Relaxed point defects in WNb4C5 (I4/m)

Each is one defect in a periodic cell, named by the atoms that it adds and removes. Nearby atoms may have rearranged, and its site needn't be the most stable one. Unless it was free, the lattice is the bulk crystal's, which may come from another functional.

One interstitial H atom (C20HNb16W4), relaxed in r2SCAN with the lattice free:
41
Lattice="-14.1377 0.0103 -0.0094 -21.2035 0.0233 4.4843 -21.2116 7.0782 -0.0016" pbc="T T T"
W -14.127 0.065 0.297
W -24.73 3.562 2.011
C -21.182 0.077 2.104
Nb -26.131 0.818 2.226
Nb -19.042 0.786 2.22
C -24.043 1.46 2.212
C -16.969 1.457 2.222
Nb -21.977 2.18 2.178
C -26.834 2.84 2.223
C -19.78 2.844 2.223
C -36.785 4.274 2.215
C -29.718 4.268 2.209
Nb -27.457 4.842 2.154
C -39.584 5.662 2.206
C -32.544 5.657 2.208
Nb -37.525 6.322 2.227
Nb -30.55 6.31 2.19
C -14.144 0.016 2.264
Nb -29.07 2.182 2.257
Nb -34.571 4.928 2.25
W -31.813 3.561 2.416
H -42.74 6.412 2.849
W -28.273 0.03 4.285
C -33.267 0.733 4.449
Nb -31.069 1.39 4.446
C -41.718 5.037 4.443
C -44.492 6.416 4.443
C -26.174 0.738 4.469
Nb -38.127 1.426 4.475
C -36.058 2.121 4.456
C -28.988 2.135 4.472
Nb -40.978 2.835 4.46
Nb -34.004 2.79 4.461
C -38.886 3.569 4.461
C -31.808 3.562 4.462
Nb -36.809 4.288 4.455
Nb -43.763 4.36 4.468
C -48.788 5.004 4.458
Nb -46.701 5.738 4.452
Nb -39.661 5.693 4.461
C -51.593 6.399 4.459
